Relaxed surfaces of CsSc18Te21 (P-62m)

Miller indices refer to the conventional cell with roughly a = 7.2 Å, c = 26.2 Å. A slab's termination, or an adsorbate's site, needn't be the most stable one. Unless it was free, the lattice is the bulk crystal's, which may come from another functional.

A (21-31) slab (5 Cs, 90 Sc and 105 Te atoms), relaxed in r2SCAN+rVV10 with the first 94 atoms held:
200
Lattice="19.0068 0 0 6.7881 26.3934 0 0 0 30.4128" pbc="T T F"
Te 10.861 5.963 12.53
Te 13.146 15.245 12.566
Sc 15.386 23.788 12.551
Sc 4.523 7.801 12.707
Sc 19.45 16.776 12.702
Te 21.722 25.486 12.702
Sc 8.598 0.79 12.854
Te 17.192 9.331 12.854
Te 6.788 18.611 12.874
Te 2.263 2.488 13.007
Sc 19.46 20.298 13.026
Cs 10.861 12.254 13.093
Sc 8.597 4.21 13.161
Te 13.123 22.02 13.18
Te 14.934 5.897 13.311
Sc 19.46 23.718 13.332
Te 17.192 15.173 13.377
Sc 8.61 7.733 13.471
Sc 4.523 16.704 13.503
Te 6.788 25.416 13.483
Sc 12.672 0.72 13.635
Te 21.252 9.264 13.597
Te 10.861 18.545 13.655
Te 6.335 2.418 13.787
Sc 23.532 20.228 13.804
Sc 12.672 4.14 13.942
Te 17.197 21.95 13.959
Te 19.007 5.827 14.092
Te 21.252 15.106 14.119
Sc 23.532 23.648 14.111
Sc 12.662 7.664 14.248
Sc 8.61 16.636 14.267
Te 10.861 25.346 14.264
Sc 16.744 0.65 14.415
Te 6.358 9.194 14.385
Te 14.934 18.471 14.436
Te 10.409 2.348 14.567
Sc 8.597 20.158 14.587
Sc 16.744 4.071 14.72
Te 21.27 21.88 14.741
Te 4.073 5.754 14.872
Te 6.358 15.036 14.908
Sc 8.598 23.578 14.893
Sc 16.742 7.592 15.049
Sc 12.662 16.566 15.044
Te 14.934 25.276 15.044
Sc 1.81 0.58 15.196
Te 10.404 9.121 15.196
Te 19.007 18.401 15.216
Te 14.482 2.278 15.349
Cs 4.073 12.044 15.435
Sc 12.672 20.088 15.368
Sc 1.809 4.001 15.503
Te 6.335 21.811 15.522
Te 8.146 5.688 15.653
Te 10.404 14.963 15.719
Sc 12.672 23.509 15.674
Sc 20.829 7.524 15.813
Sc 16.742 16.495 15.845
Te 19.007 25.206 15.825
Te 14.464 9.055 15.939
Sc 5.884 0.51 15.977
Te 23.08 18.335 15.997
Te 18.553 2.208 16.129
Sc 16.744 20.018 16.147
Sc 5.884 3.931 16.284
Te 10.409 21.741 16.301
Te 12.219 5.618 16.434
Te 14.464 14.897 16.461
Sc 16.744 23.439 16.453
Sc 5.874 7.454 16.59
Sc 20.829 16.426 16.61
Te 23.08 25.136 16.606
Te 18.576 8.984 16.727
Sc 9.956 0.441 16.757
Te 8.146 18.261 16.778
Te 3.621 2.139 16.909
Sc 20.816 19.948 16.929
Sc 9.956 3.861 17.062
Te 14.482 21.671 17.083
Te 16.292 5.544 17.214
Te 18.576 14.826 17.25
Sc 20.816 23.369 17.235
Sc 9.954 7.382 17.391
Sc 5.874 16.357 17.386
Te 8.146 25.067 17.387
Sc 14.028 0.371 17.539
Te 3.616 8.912 17.539
Te 12.219 18.192 17.559
Te 7.694 2.069 17.691
Sc 5.884 19.879 17.71
Sc 14.027 3.791 17.845
Cs 16.292 11.835 17.777
Te 18.553 21.601 17.864
Te 20.32 19.093 8.142
Te 20.328 25.844 8.728
Te 5.465 19.05 8.871
Te 15.918 15.914 9.123
Sc 18.338 17.202 9.169
Te 13.537 6.232 9.318
Sc 18.277 20.659 9.489
Te 24.498 25.785 9.465
Te 9.534 18.982 9.677
Sc 22.225 17.297 9.757
Sc 18.288 24.037 9.769
Te 15.971 22.343 9.945
Sc 22.192 20.472 9.983
Sc 11.496 1.053 10.071
Te 17.708 6.184 10.084
Te 20.116 15.381 10.206
Sc 11.513 4.391 10.317
Sc 22.211 24.119 10.25
Te 9.539 25.714 10.285
Sc 15.423 0.879 10.532
Sc 7.229 17.225 10.46
Te 13.531 18.894 10.456
Te 9.185 2.695 10.572
Sc 11.55 7.955 10.657
Cs 17.207 12.669 10.72
Sc 7.239 20.451 10.728
Sc 15.419 4.527 10.854
Te 2.742 6.139 10.917
Te 5.046 15.474 10.916
Te 20.093 22.234 10.939
Te 9.157 9.192 11.038
Sc 7.245 24.028 11.035
Te 13.571 25.637 11.087
Sc 15.447 7.699 11.235
Sc 0.466 0.839 11.333
Sc 11.333 17.12 11.274
Te 17.64 18.743 11.443
Te 13.314 2.616 11.538
Sc 11.302 20.38 11.525
Sc 19.474 4.444 11.65
Te 9.085 15.41 11.645
Te 24.019 22.181 11.582
Te 6.738 6.026 11.732
Sc 15.345 16.847 11.75
Sc 11.325 23.95 11.836
Sc 19.415 7.676 12.035
Te 13.36 9.509 12.02
Sc 4.528 0.774 12.129
Te 17.65 25.547 12.052
Te 17.239 2.567 12.173
Te 21.717 18.68 12.181
Sc 15.361 20.409 12.159
Te 9.062 22.117 12.362
Sc 4.509 4.377 12.456
Sc 24.891 23.162 17.946
Te 20.364 5.414 17.98
Te 22.613 14.984 18.156
Sc 9.966 16.23 18.202
Te 12.169 24.987 18.226
Sc 18.095 0.414 18.278
Te 11.77 2.003 18.313
Sc 14.103 7.352 18.289
Te 7.667 8.905 18.271
Te 16.118 18.168 18.272
Sc 9.966 19.931 18.427
Sc 18.113 3.595 18.558
Te 22.637 21.513 18.68
Sc 9.934 23.108 18.742
Te 5.399 5.363 18.838
Sc 18.088 7.294 18.948
Te 16.104 24.934 18.863
Te 11.782 8.918 19.001
Sc 14.024 16.101 18.978
Sc 3.152 0.35 19.071
Sc 13.985 19.904 19.246
Te 15.835 1.923 19.293
Te 20.221 18.161 19.293
Sc 3.151 3.514 19.352
Te 7.599 15.42 19.364
Sc 17.975 16.357 19.441
Te 9.324 5.338 19.478
Te 7.662 21.424 19.499
Sc 13.98 23.034 19.541
Sc 3.165 7.202 19.78
Sc 17.887 19.731 19.824
Te 20.23 24.852 19.833
Sc 7.202 0.29 19.868
Te 15.874 8.552 20.003
Te 11.705 15.071 20.027
Te 0.865 1.828 20.122
Sc 7.212 3.418 20.14
Sc 17.893 23.15 20.087
Cs 9.331 11.896 20.246
Sc 11.131 0.128 20.308
Te 11.697 21.378 20.315
Te 13.425 5.191 20.458
Sc 7.224 7.257 20.529
Sc 11.125 3.496 20.603
Te 15.935 15.165 20.808
Te 4.922 1.762 20.931
Sc 11.187 6.996 20.876
Te 19.761 7.228 21.149
Te 15.833 21.343 21.093
Te 9.096 1.703 21.658
Te 4.902 7.903 21.795
Te 9.171 7.924 22.454

A (21-32) slab (5 Cs, 90 Sc and 105 Te atoms), relaxed in r2SCAN+rVV10 with the first 120 atoms held:
200
Lattice="19.0068 0 0 -5.4305 26.7058 0 0 0 31.7191" pbc="T T F"
Sc 11.311 7.295 12.476
Sc 3.18 16.373 12.491
Te 1.358 25.187 12.479
Sc 15.385 3.678 12.613
Te 11.766 21.694 12.65
Sc 0.453 0.159 12.78
Te 4.974 8.806 12.757
Te 9.503 18.186 12.819
Te 2.715 5.345 12.911
Te 0.927 14.723 12.988
Sc -0.905 23.372 12.95
Te 13.123 1.837 13.08
Sc 3.166 19.853 13.118
Sc 15.398 7.16 13.232
Cs -1.358 11.697 13.251
Sc 7.231 16.235 13.258
Te 5.431 25.049 13.251
Sc 0.454 3.54 13.385
Te -3.167 21.555 13.423
Te 9.033 8.674 13.491
Sc 4.526 0.021 13.551
Te 13.576 18.048 13.591
Te 6.788 5.207 13.683
Sc 3.167 23.234 13.723
Te 4.974 14.579 13.79
Te 17.197 1.7 13.851
Sc 7.242 19.715 13.89
Sc 0.443 7.023 13.999
Te 9.503 24.911 14.023
Sc 11.311 16.094 14.05
Sc 4.526 3.402 14.155
Te 0.904 21.417 14.194
Te 13.146 8.535 14.27
Sc 3.167 26.589 14.323
Te -1.358 17.914 14.363
Te 10.861 5.065 14.454
Te 9.033 14.448 14.524
Sc 7.241 23.096 14.494
Te 2.263 1.561 14.624
Sc 11.314 19.577 14.66
Sc 4.523 6.881 14.791
Sc 15.398 15.958 14.806
Te 13.576 24.773 14.794
Sc 8.597 3.264 14.928
Te 4.978 21.28 14.965
Te 17.192 8.392 15.072
Te 2.715 17.772 15.134
Sc 7.241 26.451 15.095
Te 14.934 4.931 15.226
Te 13.146 14.309 15.303
Sc 11.314 22.958 15.265
Te 6.335 1.423 15.395
Sc -3.622 19.439 15.433
Sc 8.61 6.746 15.546
Cs 10.861 11.282 15.566
Sc 0.443 15.821 15.573
Te -1.358 24.635 15.566
Sc 12.672 3.126 15.7
Te 9.052 21.141 15.738
Te 2.245 8.26 15.806
Te 6.788 17.634 15.906
Sc 11.314 26.313 15.865
Te 0 4.793 15.997
Sc -3.621 22.82 16.037
Te -1.815 14.165 16.105
Te 10.409 1.285 16.165
Sc 0.454 19.301 16.205
Sc 12.662 6.608 16.314
Te 2.715 24.497 16.337
Sc 4.523 15.68 16.365
Sc 16.744 2.988 16.469
Te 13.123 21.003 16.509
Te 6.358 8.121 16.585
Sc -3.621 26.175 16.638
Te 10.861 17.5 16.678
Te 4.073 4.651 16.768
Te 2.245 14.034 16.839
Sc 0.453 22.681 16.809
Te 14.482 1.147 16.938
Sc 4.526 19.163 16.974
Sc 16.742 6.467 17.106
Sc 8.61 15.544 17.12
Te 6.788 24.359 17.109
Sc 1.809 2.85 17.243
Te -1.81 20.866 17.279
Te 10.404 7.977 17.387
Te 14.934 17.358 17.449
Sc 0.453 26.037 17.409
Te 8.146 4.517 17.541
Te 6.358 13.895 17.618
Sc 4.526 22.544 17.58
Te 18.553 1.009 17.71
Sc 8.597 19.025 17.748
Sc 1.822 6.332 17.861
Cs 4.073 10.868 17.881
Sc 12.662 15.407 17.888
Te 10.861 24.221 17.881
Sc 5.884 2.711 18.015
Te 14.464 7.846 18.121
Te 2.263 20.727 18.052
Te 0 17.22 18.221
Sc 4.526 25.899 18.18
Te 12.219 4.379 18.312
Te 10.404 13.751 18.42
Sc 8.598 22.405 18.352
Te 3.621 0.871 18.48
Sc 12.672 18.887 18.52
Sc 5.874 6.194 18.629
Sc -2.265 15.265 18.68
Te -4.073 24.083 18.652
Sc 9.956 2.574 18.784
Te 6.335 20.589 18.824
Te -0.43 7.707 18.9
Te 4.073 17.086 18.993
Sc 8.598 25.761 18.952
Te 16.292 4.237 19.083
Sc 12.672 22.267 19.124
Te 14.464 13.62 19.153
Te 7.694 0.733 19.253
Sc -2.262 18.749 19.289
Te 4.025 19.099 8.134
Te -0.37 15.912 8.81
Te 8.178 18.987 8.868
Sc 2.063 17.095 8.994
Te 4.055 25.763 9.302
Sc 5.917 17.174 9.583
Sc 1.982 20.538 9.61
Te 12.243 18.876 9.651
Te 3.839 15.221 9.896
Sc 5.9 20.309 10.095
Sc 2.013 23.836 10.121
Te 8.202 25.627 10.061
Te -0.325 22.159 10.223
Sc 9.977 17.037 10.29
Te -2.768 18.7 10.437
Te 9.418 5.856 10.531
Te 7.774 15.253 10.546
Sc 7.451 0.576 10.744
Sc 5.915 23.904 10.686
Sc 9.943 20.22 10.847
Te 12.243 25.492 10.868
Sc 13.998 16.876 11.061
Sc 11.349 0.322 11.245
Te 3.798 21.967 11.21
Sc 7.439 3.876 11.32
Te 13.62 5.706 11.303
Te 11.787 15.115 11.33
Te 5.127 2.132 11.431
Te 1.351 18.449 11.395
Sc -0.945 16.505 11.488
Sc 9.966 23.737 11.473
Sc 14.014 20.083 11.639
Te -2.731 25.348 11.66
Sc 11.331 4.006 11.883
Sc 7.201 7.325 11.944
Te 7.722 21.861 11.851
Sc 15.377 0.221 12.038
Te 17.665 5.524 12.084
Te 15.792 14.907 12.109
Te 5.431 18.327 12.129
Cs 7.053 11.905 12.327
Sc -0.936 20.044 12.265
Sc 14.026 23.6 12.261
Te 9.244 1.985 12.385
Sc 1.771 15.313 19.223
Te -0.195 23.918 19.326
Sc 14.035 2.301 19.444
Sc 9.97 6.053 19.594
Te 10.397 20.438 19.643
Sc 12.683 25.715 19.712
Te 3.572 7.47 19.817
Sc -2.297 21.942 19.847
Te 1.324 3.97 19.903
Sc 1.766 18.653 19.857
Te 11.778 0.576 20.054
Sc 18.061 2.144 20.247
Sc 14.04 6.03 20.211
Te 5.241 3.985 20.321
Te 3.948 23.763 20.295
Te 14.434 20.249 20.444
Sc 1.606 22.046 20.412
Cs 16.223 10.48 20.517
Te -0.368 14.17 20.518
Sc -2.303 25.602 20.48
Te 7.6 7.391 20.583
Te 15.801 0.41 20.869
Sc 1.611 25.32 20.947
Sc -0.855 5.839 20.998
Te -0.403 20.101 21.217
Sc 3.288 2.058 21.275
Te 11.764 6.916 21.447
Te 9.254 3.622 21.541
Te 0.878 0.299 21.666
Sc 6.785 2.1 21.713
Sc 3.078 5.398 21.758
Sc 6.994 5.178 22.164
Te 15.838 6.72 22.184
Te -0.439 26.608 22.458
Te 0.868 6.109 23.159
Te 4.863 3.786 23.635

A (20-21) slab (4 Cs, 72 Sc and 84 Te atoms), relaxed in r2SCAN+rVV10 with the first 70 atoms held:
160
Lattice="7.1839 0 0 3.5919 52.9437 0 0 0 30.127" pbc="T T F"
Sc 4.783 16.518 12.499
Sc 8.394 33.99 12.489
Te 7.184 51.725 12.499
Sc 1.198 0.474 12.699
Te 7.184 18.347 12.726
Te 6.01 35.516 12.67
Te 5.987 2.167 12.901
Sc 4.79 20.029 12.926
Cs 3.592 38.428 13.014
Sc 1.198 3.885 13.102
Te 2.395 21.746 13.128
Te 3.592 5.566 13.302
Sc 4.79 23.439 13.329
Te 6.01 41.341 13.359
Sc 1.191 7.395 13.53
Te 7.184 25.132 13.529
Sc 8.394 42.867 13.539
Te 5.975 8.925 13.679
Sc 4.79 26.824 13.73
Te 3.592 44.701 13.756
Te 2.395 28.517 13.929
Sc 8.38 46.379 13.955
Sc 4.79 30.234 14.134
Te 5.986 48.096 14.158
Te 7.184 31.916 14.332
Te 5.975 14.749 14.368
Sc 8.381 49.789 14.358
Sc 4.783 33.748 14.538
Sc 1.191 16.272 14.58
Te 3.592 51.482 14.559
Te 9.567 35.27 14.749
Sc 4.789 0.23 14.759
Te 3.592 18.103 14.786
Te 2.394 1.923 14.959
Sc 8.382 19.785 14.983
Sc 4.788 3.641 15.163
Te 5.987 21.502 15.189
Te 7.184 5.319 15.361
Sc 8.382 23.195 15.388
Te 9.567 41.095 15.438
Sc 4.802 7.153 15.578
Te 3.592 24.888 15.588
Sc 4.783 42.624 15.588
Te 2.418 8.679 15.759
Sc 8.382 26.58 15.788
Te 7.184 44.453 15.815
Te 5.987 28.273 15.99
Sc 4.79 46.135 16.016
Cs 7.184 11.591 16.103
Sc 8.382 29.991 16.191
Te 9.579 47.852 16.217
Te 2.418 14.503 16.448
Te 3.592 31.673 16.391
Sc 4.79 49.545 16.418
Sc 4.802 16.029 16.628
Sc 8.375 33.502 16.619
Te 7.184 51.238 16.618
Te 7.184 17.863 16.845
Te 5.975 35.031 16.768
Sc 4.79 52.93 16.819
Te 5.987 1.68 17.018
Sc 4.788 19.541 17.044
Sc 1.198 3.397 17.223
Te 2.394 21.259 17.247
Te 3.592 5.079 17.421
Sc 4.789 22.952 17.448
Te 5.975 40.856 17.457
Sc 1.191 6.91 17.627
Te 7.184 24.644 17.648
Sc 8.375 42.378 17.669
Te 2.527 15.831 7.917
Te 7.019 18.908 8.461
Sc 4.826 17.036 8.781
Te 2.491 22.255 8.862
Te 6.105 42.34 8.908
Sc 4.766 20.522 9.181
Te 7.045 25.632 9.241
Te 3.448 45.291 9.502
Sc 4.773 23.871 9.565
Te 2.481 28.99 9.656
Sc 8.428 43.43 9.767
Cs 3.2 12.428 9.888
Te 6.096 48.61 9.888
Sc 4.774 27.271 9.97
Te 7.012 32.318 10.057
Sc 1.199 16.806 10.214
Sc 8.372 46.889 10.214
Te 6.071 15.097 10.292
Te 10.686 52.001 10.289
Sc 4.756 30.595 10.369
Te 2.457 35.417 10.368
Sc 8.427 50.192 10.525
Te 2.442 2.396 10.737
Sc 8.367 20.302 10.73
Sc 4.778 34.044 10.727
Te 3.523 18.58 10.777
Sc 4.779 0.702 10.865
Te 7.061 5.734 11.101
Sc 8.377 23.696 11.097
Te 6.05 21.982 11.201
Sc 4.75 4.044 11.256
Te 2.462 8.804 11.285
Te 9.638 41.516 11.296
Sc 4.84 43.104 11.276
Sc 8.373 27.082 11.505
Te 3.518 25.356 11.591
Sc 4.821 7.476 11.681
Te 7.122 44.935 11.807
Sc 4.784 46.664 11.768
Sc 8.353 30.459 11.933
Te 6.045 28.722 12.009
Sc 4.817 50.058 12.137
Te 9.658 48.343 12.242
Te 2.341 15.079 12.286
Te 3.514 32.117 12.383
Te 3.498 44.252 17.748
Te 5.944 8.348 17.899
Te 2.482 28.036 17.908
Sc 4.825 26.32 18.018
Te 6.038 47.644 18.141
Sc 8.343 45.906 18.213
Te 7.135 31.447 18.341
Sc 4.797 29.723 18.382
Sc 1.231 15.913 18.457
Sc 8.367 49.283 18.641
Te 3.513 51.011 18.555
Te 6.062 14.57 18.738
Sc 4.85 33.271 18.844
Te 2.52 34.919 18.792
Te 2.449 1.433 18.943
Sc 8.347 19.382 18.893
Te 3.466 17.687 19.041
Sc 8.364 52.665 19.042
Sc 8.372 22.724 19.285
Sc 4.761 3.107 19.402
Te 7.106 4.833 19.376
Te 6.036 21.029 19.406
Cs 7.152 37.684 19.362
Sc 4.743 42.339 19.404
Sc 8.432 26.183 19.617
Te 2.453 8.29 19.833
Te 9.615 40.947 19.83
Sc 4.739 45.766 19.769
Te 3.505 24.373 19.857
Sc 8.399 29.511 19.936
Sc 4.795 6.643 19.965
Te 6.991 44.038 20.084
Sc 4.765 49.093 20.176
Te 6.117 27.783 20.258
Sc 8.46 33.002 20.324
Te 9.655 47.373 20.492
Te 3.469 31.138 20.637
Sc 4.763 52.496 20.584
Te 7.035 50.73 20.904
Sc 1.152 2.872 20.967
Te 6.16 34.212 21.164
Te 6.059 1.152 21.281
Sc 1.247 6.382 21.378
Te 3.41 4.469 21.682
Te 6.1 7.382 22.316
